Relaxed structures from a DFT study of Co on Au's site at the intrinsic stacking fault on (111) in Au (Fm-3m)

They can include metastable forms and reference structures, such as a clean host or a free molecule. Learned potentials proposed many of the starting structures, and made any amorphous part.

A guest at one site (Au131Co, net moment 2.1 μB), relaxed in r2SCAN:
132
Lattice="8.7494 -5.0515 0 0 10.1029 0 0 0 26.2413" pbc="T T T"
Au 2.916 0.03 0.026
Au 1.484 2.511 0.026
Au 4.349 2.511 0.026
Au 5.833 -3.368 2.361
Au 1.482 -0.8 2.361
Au 4.35 -0.8 2.361
Au 7.291 -0.842 2.361
Au 0.048 1.684 2.361
Co 2.916 1.684 2.361
Au 5.785 1.684 2.361
Au 1.482 4.168 2.361
Au 4.35 4.168 2.361
Au 7.291 4.21 2.361
Au 0 6.735 2.361
Au 2.916 6.735 2.361
Au 7.299 -4.206 4.73
Au 5.826 -1.679 4.73
Au 8.742 -1.68 4.74
Au 7.284 0.846 4.73
Au 1.484 0.857 4.695
Au 4.349 0.857 4.695
Au 2.916 3.338 4.695
Au 5.84 3.372 4.74
Au 1.459 5.885 4.73
Au 4.374 5.885 4.73
Au 0.007 8.424 4.73
Au 2.916 8.411 4.74
Au 7.289 -2.525 7.116
Au 0.005 0.003 7.107
Au 2.916 0.002 7.106
Au 5.828 0.003 7.107
Au 8.747 0.001 7.116
Au 1.46 2.525 7.106
Au 4.373 2.525 7.106
Au 7.293 2.527 7.116
Au 2.916 5.045 7.107
Au 5.835 5.053 7.116
Au 1.458 7.575 7.116
Au 4.375 7.575 7.116
Au 5.833 -3.368 9.499
Au 1.458 -0.841 9.494
Au 4.375 -0.841 9.494
Au 7.291 -0.842 9.499
Au 0 1.684 9.494
Au 2.916 1.684 9.493
Au 5.833 1.684 9.494
Au 1.459 4.209 9.494
Au 4.374 4.209 9.494
Au 7.291 4.21 9.499
Au 0 6.735 9.499
Au 2.916 6.735 9.499
Au 7.292 -4.209 11.892
Au 2.916 -1.683 11.891
Au 5.832 -1.684 11.892
Au 1.459 0.842 11.889
Au 4.374 0.842 11.889
Au 7.29 0.843 11.892
Au 0 3.367 11.891
Au 2.916 3.367 11.889
Au 5.832 3.367 11.891
Au 1.458 5.892 11.892
Au 4.375 5.892 11.892
Au 0.001 8.419 11.892
Au 5.833 -3.368 14.301
Au 1.458 -0.841 14.3
Au 4.375 -0.841 14.3
Au 7.292 -0.842 14.3
Au 0 1.683 14.3
Au 2.916 1.684 14.299
Au 5.833 1.683 14.3
Au 1.459 4.21 14.3
Au 4.374 4.21 14.3
Au 7.29 4.209 14.3
Au 0 6.735 14.301
Au 2.916 6.736 14.3
Au 7.291 -4.209 16.695
Au 2.916 -1.683 16.695
Au 5.833 -1.684 16.695
Au 1.459 0.843 16.696
Au 4.374 0.843 16.696
Au 7.291 0.842 16.695
Au 0.001 3.367 16.695
Au 2.916 3.366 16.696
Au 5.832 3.367 16.695
Au 1.458 5.893 16.695
Au 4.375 5.893 16.695
Au 0 8.419 16.695
Au 4.375 -2.525 19.079
Au 7.292 -2.526 19.079
Au 0 0 19.079
Au 2.916 0 19.082
Au 5.833 0 19.079
Au 1.459 2.526 19.082
Au 4.374 2.526 19.082
Au 7.29 2.525 19.079
Au 0.001 5.051 19.079
Au 2.916 5.051 19.079
Au 5.832 5.051 19.079
Au 1.458 7.578 19.079
Au 5.833 -3.368 21.462
Au 1.459 -0.842 21.466
Au 4.374 -0.842 21.466
Au 7.291 -0.842 21.462
Au 0 1.684 21.466
Au 2.916 1.684 21.468
Au 5.833 1.684 21.466
Au 1.458 4.209 21.466
Au 4.375 4.209 21.466
Au 7.291 4.209 21.462
Au 0 6.735 21.462
Au 2.916 6.736 21.462
Au 5.835 -1.685 23.845
Au 7.293 0.841 23.845
Au 8.747 3.367 23.845
Au 1.458 5.896 23.845
Au 4.375 5.896 23.845
Au 7.289 5.892 23.845
Au 2.916 -1.678 23.855
Au 1.46 0.843 23.856
Au 4.373 0.843 23.856
Au 0.005 3.365 23.855
Au 2.916 3.365 23.856
Au 5.828 3.365 23.855
Au 4.374 -2.517 26.232
Au 7.299 -2.53 26.232
Au 5.84 -0.004 26.222
Au 7.284 2.522 26.232
Au 0.007 5.047 26.232
Au 5.826 5.047 26.232
Au 8.742 5.047 26.222
Au 2.916 5.06 26.222
Au 1.459 7.586 26.232

A guest at one site (Au131Co, net moment 2.1 μB), relaxed in r2SCAN:
132
Lattice="8.7494 -5.0515 0 0 10.1029 0 0 0 26.2413" pbc="T T T"
Au 5.834 -3.368 2.365
Au 1.458 -0.841 2.368
Au 4.375 -0.842 2.365
Au 7.292 -0.842 2.365
Au 0 1.684 2.368
Au 2.916 1.684 2.368
Au 5.832 1.683 2.365
Au 1.458 4.21 2.365
Au 4.374 4.209 2.365
Au 7.291 4.209 2.365
Au 0 6.736 2.365
Au 2.917 6.736 2.365
Au 5.834 -1.684 4.748
Au 7.291 0.842 4.747
Au 5.832 3.367 4.748
Au 1.458 5.894 4.748
Au 4.375 5.893 4.747
Au 7.292 -4.21 4.752
Au 2.916 -1.683 4.752
Au 1.458 0.842 4.755
Au 4.374 0.842 4.752
Au 0 3.367 4.752
Au 2.916 3.367 4.752
Au 0 8.42 4.752
Au 4.377 -2.526 7.13
Au 7.297 -2.529 7.14
Au 0.002 0.001 7.142
Au 2.915 0.001 7.142
Au 5.834 -0.001 7.13
Au 1.458 2.524 7.142
Au 4.369 2.522 7.14
Au 7.289 2.525 7.13
Au 0.001 5.053 7.13
Au 2.916 5.053 7.13
Au 5.832 5.05 7.13
Au 1.458 7.584 7.14
Au 5.839 -3.372 9.514
Au 4.384 -0.847 9.51
Au 7.298 -0.845 9.514
Au 5.826 1.679 9.514
Au 1.458 4.22 9.51
Au 4.368 4.206 9.514
Au 7.282 4.204 9.51
Au -0.001 6.743 9.514
Au 2.917 6.743 9.514
Au 1.458 -0.816 9.55
Au 0.022 1.671 9.55
Au 2.894 1.671 9.55
Au 7.345 -4.217 11.899
Au 5.841 -1.688 11.897
Au 2.896 -1.634 11.899
Co 1.458 0.842 11.853
Au 4.321 0.834 11.899
Au 7.291 0.842 11.893
Au 0.033 3.325 11.899
Au 2.883 3.325 11.899
Au 5.825 3.363 11.897
Au 1.458 5.903 11.897
Au 4.375 5.893 11.893
Au 0.02 8.469 11.899
Au 5.843 -3.374 14.288
Au 1.458 -0.811 14.257
Au 4.386 -0.849 14.304
Au 7.302 -0.847 14.288
Au 0.027 1.668 14.257
Au 2.89 1.668 14.257
Au 5.823 1.677 14.288
Au 1.458 4.223 14.304
Au 4.364 4.204 14.288
Au 7.28 4.203 14.304
Au -0.001 6.747 14.288
Au 2.917 6.747 14.288
Au 7.295 -4.207 16.683
Au 2.913 -1.682 16.683
Au 5.835 -1.685 16.685
Au 1.458 0.842 16.683
Au 4.371 0.844 16.683
Au 7.291 0.842 16.68
Au 0 3.364 16.683
Au 2.916 3.364 16.683
Au 5.831 3.366 16.685
Au 1.458 5.896 16.685
Au 4.375 5.893 16.68
Au 0.004 8.421 16.683
Au 4.376 -2.527 19.067
Au 7.291 -2.526 19.068
Au -0.001 0 19.067
Au 2.917 0 19.067
Au 5.835 -0.001 19.067
Au 1.458 2.527 19.067
Au 4.374 2.526 19.068
Au 7.29 2.525 19.067
Au 0 5.053 19.067
Au 2.917 5.053 19.067
Au 5.831 5.051 19.067
Au 1.458 7.577 19.068
Au 5.834 -3.369 21.452
Au 1.458 -0.842 21.451
Au 4.375 -0.842 21.451
Au 7.293 -0.842 21.452
Au 0 1.684 21.451
Au 2.916 1.684 21.451
Au 5.832 1.683 21.452
Au 1.458 4.21 21.451
Au 4.373 4.209 21.452
Au 7.291 4.209 21.451
Au -0.001 6.737 21.452
Au 2.917 6.737 21.452
Au 7.291 -4.21 23.837
Au 2.917 -1.683 23.837
Au 5.834 -1.684 23.836
Au 1.458 0.842 23.836
Au 4.374 0.841 23.837
Au 7.291 0.842 23.837
Au 0.001 3.368 23.837
Au 2.916 3.368 23.837
Au 5.832 3.367 23.836
Au 1.458 5.894 23.836
Au 4.375 5.893 23.837
Au 0 8.42 23.837
Au 4.375 -2.526 26.221
Au 7.292 -2.526 26.222
Au 0.001 0.001 26.223
Au 2.915 0.001 26.223
Au 5.833 0 26.221
Au 1.458 2.525 26.223
Au 4.374 2.525 26.222
Au 7.291 2.526 26.221
Au 0 5.051 26.221
Au 2.916 5.051 26.221
Au 5.833 5.051 26.221
Au 1.458 7.578 26.222

A guest at one site (Au131Co, net moment 2.1 μB), relaxed in r2SCAN:
132
Lattice="8.7494 -5.0515 0 0 10.1029 0 0 0 26.2413" pbc="T T T"
Au 5.833 -3.368 2.366
Au 1.459 -0.842 2.371
Au 4.374 -0.842 2.371
Au 7.292 -0.842 2.366
Au 0 1.684 2.371
Au 2.916 1.684 2.373
Au 5.832 1.684 2.371
Au 1.458 4.209 2.371
Au 4.375 4.209 2.371
Au 7.291 4.209 2.366
Au 0 6.735 2.366
Au 2.916 6.736 2.366
Au 5.835 -1.685 4.75
Au 7.293 0.841 4.75
Au 8.747 3.367 4.75
Au 1.458 5.896 4.75
Au 4.374 5.896 4.75
Au 7.289 5.892 4.75
Au 2.916 -1.677 4.759
Au 1.46 0.843 4.761
Au 4.373 0.843 4.761
Au 0.006 3.364 4.759
Au 2.916 3.365 4.761
Au 5.827 3.364 4.759
Au 4.374 -2.517 7.135
Au 7.299 -2.53 7.135
Au 5.84 -0.004 7.126
Au 7.283 2.522 7.135
Au 0.007 5.047 7.135
Au 5.826 5.047 7.135
Au 8.742 5.047 7.126
Au 2.916 5.06 7.126
Au 1.459 7.586 7.135
Au 2.916 0.03 7.172
Au 1.484 2.511 7.172
Au 4.349 2.511 7.172
Au 5.833 -3.368 9.503
Au 1.482 -0.8 9.505
Au 4.351 -0.8 9.505
Au 7.292 -0.842 9.504
Au 0.049 1.683 9.505
Co 2.916 1.684 9.509
Au 5.784 1.683 9.505
Au 1.483 4.168 9.505
Au 4.35 4.168 9.505
Au 7.29 4.209 9.504
Au 0 6.735 9.503
Au 2.916 6.736 9.504
Au 7.299 -4.205 11.883
Au 5.825 -1.679 11.883
Au 8.741 -1.679 11.894
Au 7.283 0.847 11.883
Au 1.483 0.856 11.85
Au 4.35 0.856 11.85
Au 2.916 3.339 11.85
Au 5.842 3.373 11.894
Au 1.458 5.884 11.883
Au 4.375 5.884 11.883
Au 0.008 8.424 11.883
Au 2.916 8.409 11.894
Au 5.833 -3.368 14.289
Au 1.458 -0.838 14.289
Au 4.375 -0.838 14.289
Au 7.29 -0.841 14.292
Au 0.003 1.681 14.289
Au 2.916 1.684 14.287
Au 5.83 1.681 14.289
Au 1.462 4.208 14.289
Au 4.371 4.208 14.289
Au 7.292 4.21 14.292
Au 0 6.735 14.289
Au 2.916 6.734 14.292
Au 7.291 -4.209 16.686
Au 2.916 -1.684 16.685
Au 5.833 -1.684 16.686
Au 1.458 0.842 16.685
Au 4.375 0.842 16.685
Au 7.292 0.842 16.686
Au 0 3.368 16.685
Au 2.916 3.368 16.685
Au 5.833 3.368 16.685
Au 1.458 5.894 16.686
Au 4.375 5.894 16.686
Au 0 8.419 16.686
Au 4.375 -2.525 19.07
Au 7.292 -2.526 19.07
Au 0 0 19.069
Au 2.916 0 19.069
Au 5.833 0 19.069
Au 1.458 2.526 19.069
Au 4.375 2.526 19.069
Au 7.291 2.525 19.07
Au 0.001 5.051 19.07
Au 2.916 5.051 19.069
Au 5.832 5.051 19.07
Au 1.458 7.578 19.07
Au 5.833 -3.368 21.455
Au 1.458 -0.842 21.455
Au 4.375 -0.842 21.455
Au 7.292 -0.842 21.454
Au 0 1.683 21.455
Au 2.916 1.684 21.453
Au 5.833 1.683 21.455
Au 1.459 4.21 21.455
Au 4.374 4.21 21.455
Au 7.291 4.209 21.454
Au 0 6.735 21.455
Au 2.916 6.736 21.454
Au 7.291 -4.209 23.839
Au 2.916 -1.683 23.839
Au 5.833 -1.684 23.839
Au 1.459 0.842 23.84
Au 4.374 0.842 23.84
Au 7.291 0.842 23.839
Au 0.001 3.367 23.839
Au 2.916 3.366 23.84
Au 5.832 3.367 23.839
Au 1.458 5.893 23.839
Au 4.375 5.893 23.839
Au 0 8.419 23.839
Au 4.375 -2.525 26.224
Au 7.292 -2.526 26.224
Au 0 0 26.225
Au 2.916 0 26.228
Au 5.833 0 26.225
Au 1.459 2.526 26.228
Au 4.374 2.526 26.228
Au 7.29 2.525 26.224
Au 0.001 5.051 26.224
Au 2.916 5.051 26.225
Au 5.832 5.051 26.224
Au 1.458 7.578 26.224

A guest at one site (Au131Co, net moment 2.1 μB), relaxed in r2SCAN:
132
Lattice="8.7494 -5.0515 0 0 10.1029 0 0 0 26.2413" pbc="T T T"
Au 5.838 -3.371 2.377
Au 1.456 -0.841 2.378
Au 4.377 -0.843 2.368
Au 7.291 -0.84 2.368
Au 0 1.682 2.378
Au 2.911 1.681 2.377
Au 5.831 1.683 2.368
Au 1.458 4.212 2.368
Au 4.373 4.208 2.368
Au 7.293 4.211 2.378
Au 0 6.741 2.377
Au 2.918 6.734 2.368
Au 2.924 -1.688 4.745
Au 0 3.376 4.745
Au 5.826 3.364 4.745
Au 7.317 -4.224 4.79
Au 5.84 -1.688 4.754
Au 1.433 0.827 4.79
Au 4.367 0.838 4.754
Au 7.291 0.851 4.754
Au 2.909 3.363 4.754
Au 1.458 5.902 4.754
Au 4.382 5.889 4.754
Au 0 8.449 4.79
Au 7.316 -2.568 7.124
Au 4.375 -2.526 7.123
Co 0 0 7.125
Au 2.868 0 7.124
Au 5.833 0 7.123
Au 1.434 2.484 7.124
Au 4.374 2.526 7.123
Au 7.315 2.568 7.124
Au 0 5.052 7.123
Au 2.916 5.051 7.123
Au 5.881 5.051 7.124
Au 1.434 7.619 7.124
Au 5.826 -3.364 9.502
Au 7.292 -0.85 9.492
Au 1.433 -0.827 9.459
Au 4.367 -0.838 9.492
Au 0 1.654 9.459
Au 2.924 1.688 9.502
Au 5.84 1.688 9.492
Au 1.458 4.201 9.492
Au 4.382 4.213 9.492
Au 7.317 4.224 9.459
Au 0 6.727 9.502
Au 2.909 6.74 9.492
Au 7.293 -4.211 11.88
Au 2.912 -1.681 11.879
Au 5.832 -1.683 11.888
Au 1.456 0.841 11.88
Au 4.376 0.842 11.888
Au 7.291 0.841 11.888
Au 0 3.363 11.879
Au 2.917 3.368 11.888
Au 5.837 3.37 11.879
Au 1.458 5.892 11.888
Au 4.373 5.894 11.888
Au 0 8.421 11.88
Au 5.833 -3.368 14.294
Au 1.458 -0.842 14.291
Au 4.374 -0.842 14.294
Au 7.291 -0.842 14.294
Au 0 1.684 14.291
Au 2.917 1.684 14.294
Au 5.833 1.684 14.294
Au 1.458 4.209 14.294
Au 4.375 4.21 14.294
Au 7.291 4.209 14.291
Au 0 6.735 14.294
Au 2.916 6.735 14.294
Au 7.292 -4.21 16.687
Au 2.916 -1.684 16.688
Au 5.833 -1.684 16.689
Au 1.458 0.842 16.687
Au 4.374 0.842 16.689
Au 7.291 0.842 16.689
Au 0 3.367 16.688
Au 2.916 3.368 16.689
Au 5.833 3.368 16.688
Au 1.458 5.894 16.689
Au 4.375 5.893 16.689
Au 0 8.42 16.687
Au 4.375 -2.526 19.073
Au 7.292 -2.526 19.073
Au 0 0 19.072
Au 2.916 -0.001 19.073
Au 5.833 0 19.073
Au 1.458 2.526 19.073
Au 4.374 2.526 19.073
Au 7.291 2.526 19.073
Au 0 5.052 19.073
Au 2.916 5.051 19.073
Au 5.833 5.051 19.073
Au 1.459 7.578 19.073
Au 5.833 -3.368 21.457
Au 1.457 -0.841 21.459
Au 4.374 -0.842 21.458
Au 7.291 -0.842 21.458
Au 0 1.683 21.459
Au 2.916 1.683 21.457
Au 5.833 1.684 21.458
Au 1.458 4.209 21.458
Au 4.375 4.21 21.458
Au 7.292 4.21 21.459
Au 0 6.736 21.457
Au 2.916 6.735 21.458
Au 7.291 -4.21 23.845
Au 2.916 -1.684 23.842
Au 5.834 -1.684 23.842
Au 1.458 0.842 23.845
Au 4.374 0.841 23.842
Au 7.291 0.843 23.842
Au 0 3.367 23.842
Au 2.915 3.367 23.842
Au 5.833 3.368 23.842
Au 1.458 5.895 23.842
Au 4.376 5.893 23.842
Au 0 8.419 23.845
Au 4.375 -2.526 26.226
Au 7.291 -2.526 26.23
Au 0 0 26.232
Au 2.916 0 26.23
Au 5.833 0 26.225
Au 1.458 2.525 26.23
Au 4.374 2.526 26.226
Au 7.292 2.526 26.23
Au 0 5.052 26.226
Au 2.916 5.051 26.225
Au 5.833 5.052 26.23
Au 1.458 7.577 26.23

A guest at one site (Au131Co, net moment 2.1 μB), relaxed in r2SCAN:
132
Lattice="8.7494 -5.0515 0 0 10.1029 0 0 0 26.2413" pbc="T T T"
Au 1.433 -0.827 2.313
Au 4.367 -0.839 2.349
Au 7.292 -0.85 2.349
Au 0 1.654 2.313
Au 5.84 1.688 2.349
Au 1.458 4.202 2.349
Au 4.382 4.213 2.349
Au 7.317 4.224 2.313
Au 2.91 6.74 2.349
Au 5.827 -3.364 2.358
Au 2.922 1.687 2.358
Au 0 6.728 2.358
Au 7.293 -4.211 4.725
Au 2.911 -1.681 4.725
Au 5.831 -1.683 4.734
Au 1.456 0.841 4.725
Au 4.376 0.843 4.734
Au 7.291 0.84 4.734
Au 0 3.361 4.725
Au 2.918 3.368 4.734
Au 5.838 3.371 4.725
Au 1.458 5.892 4.734
Au 4.373 5.894 4.734
Au 0 8.422 4.725
Au 4.374 -2.526 7.118
Au 7.292 -2.526 7.114
Au 0 0 7.113
Au 2.916 0 7.114
Au 5.833 0 7.118
Au 1.458 2.526 7.114
Au 4.375 2.526 7.118
Au 7.291 2.526 7.114
Au 0 5.051 7.118
Au 2.916 5.051 7.118
Au 5.833 5.051 7.114
Au 1.458 7.578 7.114
Au 5.833 -3.368 9.5
Au 1.458 -0.842 9.498
Au 4.374 -0.841 9.5
Au 7.291 -0.843 9.5
Au 0 1.684 9.498
Au 2.916 1.684 9.5
Au 5.834 1.684 9.5
Au 1.458 4.209 9.5
Au 4.375 4.21 9.5
Au 7.291 4.21 9.498
Au 0 6.735 9.5
Au 2.916 6.736 9.5
Au 7.292 -4.21 11.894
Au 2.916 -1.684 11.895
Au 5.833 -1.684 11.895
Au 1.458 0.841 11.894
Au 4.374 0.842 11.895
Au 7.291 0.842 11.895
Au 0 3.367 11.895
Au 2.916 3.368 11.895
Au 5.833 3.368 11.895
Au 1.458 5.894 11.895
Au 4.375 5.893 11.895
Au 0 8.42 11.894
Au 5.833 -3.368 14.304
Au 1.458 -0.841 14.304
Au 4.374 -0.842 14.303
Au 7.291 -0.842 14.303
Au 0 1.683 14.304
Au 2.916 1.684 14.304
Au 5.833 1.684 14.303
Au 1.458 4.209 14.303
Au 4.375 4.21 14.303
Au 7.292 4.21 14.304
Au 0 6.736 14.304
Au 2.916 6.735 14.303
Au 7.291 -4.21 16.7
Au 2.916 -1.684 16.698
Au 5.834 -1.684 16.698
Au 1.458 0.842 16.7
Au 4.374 0.841 16.698
Au 7.291 0.843 16.698
Au 0 3.367 16.698
Au 2.916 3.367 16.698
Au 5.833 3.368 16.698
Au 1.458 5.894 16.698
Au 4.375 5.893 16.698
Au 0 8.419 16.7
Au 4.375 -2.526 19.081
Au 7.291 -2.526 19.085
Au 0 0 19.086
Au 2.916 0 19.085
Au 5.833 0 19.081
Au 1.458 2.525 19.085
Au 4.374 2.526 19.081
Au 7.292 2.526 19.085
Au 0 5.052 19.081
Au 2.916 5.051 19.081
Au 5.833 5.052 19.085
Au 1.458 7.577 19.085
Au 5.838 -3.371 21.473
Au 1.456 -0.841 21.474
Au 4.376 -0.843 21.464
Au 7.291 -0.84 21.464
Au 0 1.681 21.474
Au 2.911 1.681 21.473
Au 5.831 1.683 21.464
Au 1.458 4.211 21.464
Au 4.373 4.209 21.464
Au 7.293 4.211 21.474
Au 0 6.742 21.473
Au 2.918 6.734 21.464
Au 2.922 -1.687 23.841
Au 5.84 -1.688 23.85
Au 4.367 0.839 23.85
Au 7.292 0.85 23.85
Au 0 3.375 23.841
Au 2.91 3.363 23.85
Au 5.827 3.364 23.841
Au 1.458 5.901 23.85
Au 4.382 5.89 23.85
Au 7.317 -4.224 23.885
Au 1.433 0.827 23.885
Au 0 8.449 23.885
Au 7.315 -2.567 26.22
Au 4.375 -2.526 26.22
Co 0 0 26.22
Au 2.868 0 26.22
Au 5.833 0 26.22
Au 1.434 2.484 26.22
Au 4.375 2.526 26.22
Au 7.315 2.567 26.22
Au 0 5.051 26.22
Au 2.916 5.051 26.22
Au 5.881 5.051 26.22
Au 1.434 7.619 26.22
